Relaxed surfaces of PtNiO2 (R-3m)

Miller indices refer to the conventional cell with roughly a = 2.9 Å, c = 18.1 Å. A slab's termination, or an adsorbate's site, needn't be the most stable one. Unless it was free, the lattice is the bulk crystal's, which may come from another functional.

A (01-12) slab with H2O added as an adsorbate (H2Ni12O25Pt12, net moment 12.1 μB), relaxed in r2SCAN with the first 24 atoms held:
51
Lattice="2.8681 6.201 0 -5.7362 6.201 0 0 0 22.4528" pbc="T T F"
O 0 2.972 5.888
O -2.868 9.173 5.888
O 0 9.173 5.888
Ni -1.434 1.838 6.378
Ni -4.302 8.039 6.378
Ni -1.434 8.039 6.378
Pt -2.868 4.812 6.499
Pt 0 4.812 6.499
Pt -2.868 11.013 6.499
O 0 0.58 6.833
O -2.868 6.781 6.833
O 0 6.781 6.833
O -1.434 2.303 8.295
O -4.302 8.504 8.295
O -1.434 8.504 8.295
Ni 0 1.103 8.758
Pt -1.434 4.203 8.822
Pt 1.434 4.203 8.822
Ni -2.868 7.304 8.758
Ni 0 7.304 8.758
Pt -1.434 10.404 8.822
O -4.302 6.111 9.304
O -1.434 6.111 9.304
O 1.434 6.111 9.304
O 0 1.643 10.647
O 0.002 7.844 10.645
O -2.868 7.852 10.651
Pt -0.001 3.55 11.13
Pt -2.869 3.552 11.125
Pt -2.867 9.759 11.144
Ni 1.436 6.648 11.195
Ni -4.305 6.651 11.197
Ni -1.435 6.654 11.191
O -0.004 5.45 11.652
O -2.869 5.453 11.65
O -2.87 11.652 11.7
O -4.28 7.183 13.1
O -1.432 7.171 13.113
O 1.411 7.18 13.093
Pt -1.454 2.94 13.453
Pt -4.308 9.144 13.459
Pt -1.412 9.142 13.465
Ni -2.858 5.918 13.567
Ni -0.007 5.915 13.57
Ni -2.873 12.146 13.646
O -4.26 4.777 14.091
O -1.436 4.789 14.072
O 1.39 4.768 14.076
O 0.033 0.505 15.634
H 0.429 1.388 15.566
H -5.044 6.142 16.058

A (01-12) slab with NH3 added as an adsorbate (H3NNi12O24Pt12, net moment 12.1 μB), relaxed in r2SCAN with the first 24 atoms held:
52
Lattice="2.8681 6.201 0 -5.7362 6.201 0 0 0 22.4528" pbc="T T F"
O 0 2.972 5.888
O -2.868 9.173 5.888
O 0 9.173 5.888
Ni -1.434 1.838 6.378
Ni -4.302 8.039 6.378
Ni -1.434 8.039 6.378
Pt -2.868 4.812 6.499
Pt 0 4.812 6.499
Pt -2.868 11.013 6.499
O 0 0.58 6.833
O -2.868 6.781 6.833
O 0 6.781 6.833
O -1.434 2.303 8.295
O -4.302 8.504 8.295
O -1.434 8.504 8.295
Ni 0 1.103 8.758
Pt -1.434 4.203 8.822
Pt 1.434 4.203 8.822
Ni -2.868 7.304 8.758
Ni 0 7.304 8.758
Pt -1.434 10.404 8.822
O -4.302 6.111 9.304
O -1.434 6.111 9.304
O 1.434 6.111 9.304
O -2.868 7.845 10.643
O 0.001 7.842 10.647
O 0 1.655 10.654
Pt -2.87 3.549 11.128
Pt -2.87 9.755 11.12
Pt 0.001 3.561 11.159
Ni -1.432 6.648 11.198
Ni -4.304 6.656 11.187
Ni 1.431 6.653 11.197
O -2.876 5.449 11.646
O -2.867 11.656 11.646
O 0 5.451 11.727
O -4.3 7.171 13.109
O -1.465 7.179 13.098
O 1.459 7.187 13.094
Pt -1.452 2.94 13.454
Pt -4.268 9.142 13.462
Pt -1.462 9.14 13.46
Ni -2.883 5.915 13.559
Ni -2.857 12.121 13.562
Ni -0.001 5.946 13.671
O -4.304 4.793 14.077
O -1.504 4.766 14.085
O 1.494 4.772 14.085
N -0.009 6.632 15.606
H -0.075 7.646 15.639
H -0.805 6.23 16.088
H 0.835 6.334 16.082
